Relaxed surfaces of Zn2GeSe4 (I-4)

Miller indices refer to the conventional cell with roughly a = 5.5 Å, c = 10.9 Å. A slab's termination, or an adsorbate's site, needn't be the most stable one. Unless it was free, the lattice is the bulk crystal's, which may come from another functional.

A (001) slab (6 Ge, 24 Se and 12 Zn atoms), relaxed in r2SCAN+rVV10 with the first 24 atoms held:
42
Lattice="7.7095 0 0 0 7.7095 0 0 0 30.4756" pbc="T T F"
Se 1.87 0.145 11.184
Se 1.985 3.71 11.184
Se 5.725 3.999 11.184
Se 5.84 7.565 11.184
Zn 5.782 1.927 12.482
Zn 1.927 5.782 12.482
Se 3.71 1.87 13.78
Se 0.145 1.985 13.78
Se 7.565 5.725 13.78
Se 3.999 5.84 13.78
Zn 0 0 15.238
Ge 3.855 0 15.238
Ge 0 3.855 15.238
Zn 3.855 3.855 15.238
Se 5.725 0.145 16.696
Se 5.84 3.71 16.696
Se 1.87 3.999 16.696
Se 1.985 7.565 16.696
Zn 1.927 1.927 17.994
Zn 5.782 5.782 17.994
Se 7.565 1.87 19.292
Se 3.999 1.985 19.292
Se 3.71 5.725 19.292
Se 0.145 5.84 19.292
Zn 5.782 5.782 8.039
Se 7.703 1.833 8.179
Se 3.861 2.022 8.179
Se 3.565 5.734 8.293
Se 0.29 5.83 8.293
Ge 0.018 0.136 9.716
Zn 3.848 0.18 9.724
Zn 0.007 3.675 9.724
Ge 3.837 3.719 9.716
Zn 0.18 3.862 20.751
Ge 3.719 3.873 20.759
Ge 0.136 7.691 20.759
Zn 3.674 7.702 20.751
Se 5.735 4.145 22.182
Se 5.83 7.42 22.182
Se 1.833 0.006 22.297
Se 2.022 3.848 22.297
Zn 5.782 1.927 22.436

A (110) slab (8 Ge, 32 Se and 16 Zn atoms), relaxed in r2SCAN+rVV10:
56
Lattice="7.7095 0 0 0 11.0237 0 0 0 29.4741" pbc="T T F"
Se 7.696 4.019 6.885
Se 4.061 3.617 7.427
Zn 1.785 2.81 7.535
Se 1.816 0.415 7.994
Se 5.501 1.936 8.676
Se 2.048 6.87 8.689
Zn 7.673 5.446 8.761
Se 5.748 6.933 8.885
Ge 3.969 5.502 9.061
Zn 3.794 0.366 9.338
Ge 0.099 0.611 9.672
Zn 1.998 8.175 10.735
Se 7.662 9.529 10.762
Se 0.083 4.092 10.921
Se 4.063 9.575 10.877
Zn 5.655 2.963 10.966
Se 3.576 4.151 10.995
Se 1.974 1.381 12.574
Se 5.846 7.015 12.722
Ge 0.016 5.548 12.782
Zn 7.687 10.9 12.824
Ge 3.88 10.978 12.79
Se 5.744 1.416 12.89
Zn 3.845 5.62 12.904
Se 1.851 7.056 12.938
Zn 1.909 2.751 14.65
Se 7.562 4.054 14.625
Se 3.719 9.562 14.675
Se 3.991 4.05 14.799
Zn 5.801 8.263 14.824
Se 0.148 9.566 14.849
Se 5.858 1.544 16.536
Zn 3.865 0.108 16.57
Se 1.966 6.927 16.584
Ge 7.694 0.037 16.692
Zn 0.022 5.388 16.65
Ge 3.83 5.467 16.684
Se 1.864 1.503 16.752
Se 5.735 6.893 16.9
Zn 2.054 8.474 18.508
Se 4.133 9.663 18.479
Se 3.647 4.063 18.597
Se 7.626 9.604 18.553
Zn 5.711 2.663 18.739
Se 0.048 4.017 18.712
Ge 7.611 6.123 19.802
Zn 3.916 5.878 20.136
Ge 3.74 11.013 20.413
Se 1.961 1.421 20.59
Zn 0.037 10.958 20.713
Se 5.661 1.358 20.785
Se 2.209 7.448 20.798
Se 5.893 5.927 21.48
Zn 5.925 8.321 21.939
Se 3.649 9.129 22.047
Se 0.013 9.531 22.589

A (001) slab (6 Ge, 24 Se and 12 Zn atoms), relaxed in r2SCAN+rVV10 with the first 20 atoms held:
42
Lattice="5.4514 0 0 0 10.9029 0 0 0 29.1775" pbc="T T F"
Se 4.027 1.22 11.184
Se 1.424 4.231 11.184
Se 4.027 6.671 11.184
Se 1.424 9.683 11.184
Zn 0 2.726 12.482
Zn 0 8.177 12.482
Se 1.506 1.301 13.78
Se 3.946 4.15 13.78
Se 1.506 6.753 13.78
Se 3.946 9.602 13.78
Zn 0 0 15.238
Ge 2.726 2.726 15.238
Zn 0 5.451 15.238
Ge 2.726 8.177 15.238
Se 4.15 1.506 16.696
Se 1.301 3.946 16.696
Se 4.15 6.957 16.696
Se 1.301 9.397 16.696
Zn 2.726 0 17.994
Zn 2.726 5.451 17.994
Se 1.897 8.015 7.15
Zn 2.366 10.295 7.718
Se 1.335 1.466 8.227
Se 3.921 4.348 8.215
Se 4.524 9.56 8.301
Zn 2.213 6.042 8.36
Ge 0.126 5.56 9.616
Zn 2.896 8.335 9.692
Ge 0.086 0.135 9.774
Zn 2.804 2.819 9.752
Se 1.135 1.502 19.146
Se 4.317 9.402 19.146
Se 4.186 4.083 19.412
Se 1.267 6.823 19.41
Ge 0 0 20.563
Zn 2.483 2.917 20.707
Zn 2.97 7.988 20.707
Ge 0.003 5.452 20.979
Se 3.589 0.842 22.053
Se 1.863 10.062 22.052
Se 1.089 3.909 22.353
Se 4.362 6.991 22.35

A (103) slab (4 Ge, 16 Se and 8 Zn atoms), relaxed in r2SCAN+rVV10 with the first 12 atoms held:
28
Lattice="5.4514 0 0 -2.7257 9.8614 0 0 0 25.3845" pbc="T T F"
Ge 0 3.081 10.43
Se 4.027 4.907 10.957
Zn 0 6.881 11.191
Se -1.506 8.788 11.472
Zn 2.726 0.821 11.953
Se 1.424 2.884 12.32
Se 1.506 6.426 13.064
Ge 2.726 8.422 13.477
Se 4.027 0.387 14.004
Zn 0 2.361 14.238
Se 3.946 4.268 14.519
Zn 0 6.162 15
Se -1.424 5.756 6.858
Se -1.182 9.566 7.167
Ge -0.367 7.534 7.753
Se 1.2 3.419 8.357
Zn 2.486 1.399 8.545
Zn 2.738 5.274 8.904
Se 1.415 7.435 9.234
Se 4.296 1.025 9.999
Se -1.27 8.253 15.328
Se 1.509 1.905 16.086
Ge 2.724 3.923 16.591
Se 1.28 5.774 17.031
Zn 2.423 7.908 16.967
Zn -0.428 1.637 17.626
Se 1.334 9.478 18.189
Se 3.997 3.635 18.462

A (101) slab (3 Ge, 12 Se and 6 Zn atoms), relaxed in r2SCAN+rVV10 with the first 9 atoms held:
21
Lattice="5.4514 0 0 -2.7257 6.149 0 0 0 28.0795" pbc="T T F"
Zn 2.726 3.732 11.336
Se 1.22 1.849 11.857
Zn 2.726 0.054 12.558
Se -1.424 4.372 13.332
Ge 0 2.524 13.78
Se 4.231 0.586 14.41
Se 1.424 3.29 15.519
Zn 2.726 1.316 16.223
Se -1.506 5.581 16.743
Se 1.249 4.373 7.031
Zn 2.375 2.64 8.16
Se 1.237 0.587 8.331
Ge -0.026 5.02 8.852
Se -1.191 3.021 9.592
Se 1.424 5.698 10.689
Zn 0.072 3.836 17.433
Se 3.97 1.959 18.257
Ge 0.068 0.143 18.681
Se 1.44 4.427 19.415
Zn 2.897 0.22 19.891
Se 0.909 0.926 20.752

A (102) slab (6 Ge, 24 Se and 12 Zn atoms), relaxed in r2SCAN+rVV10 with the first 14 atoms held:
42
Lattice="5.4514 0 0 0 15.5047 0 0 0 23.8875" pbc="T T F"
Se 1.22 0.051 10.846
Zn 2.726 2.002 10.946
Se 1.424 4.098 10.9
Se 1.506 7.716 10.933
Ge 2.726 9.755 10.946
Zn 2.726 13.631 10.946
Se 1.301 11.649 11.104
Se 3.946 5.886 12.784
Se 4.15 9.933 12.838
Ge 0 0.085 12.884
Zn 0 3.962 12.884
Zn 0 7.838 12.884
Se 4.231 13.552 12.871
Se 4.027 1.98 13.042
Se 1.52 15.499 6.499
Se 1.254 7.885 6.763
Se 1.203 3.905 6.992
Se 1.335 11.65 6.955
Zn 2.439 1.926 7.523
Zn 2.39 6.064 7.531
Ge 2.309 13.604 7.47
Zn 0.158 7.887 8.834
Se 3.922 9.718 8.891
Se 4.119 13.823 8.932
Se 4.273 1.829 9.017
Ge 5.4 3.95 9.032
Zn 5.43 11.602 9.007
Se 4.084 5.872 9.232
Se 1.354 11.703 14.697
Se 1.46 0.319 14.762
Se 1.492 3.847 14.812
Zn 2.764 9.578 14.809
Zn 2.706 13.754 14.796
Ge 2.738 5.902 14.878
Se 1.233 7.761 15.027
Ge 5.104 11.694 16.233
Zn 5.174 0.332 16.402
Zn 5.043 3.882 16.387
Se 3.957 5.974 16.823
Se 4.209 9.729 16.819
Se 4.064 13.666 16.909
Se 4.079 2.024 17.413
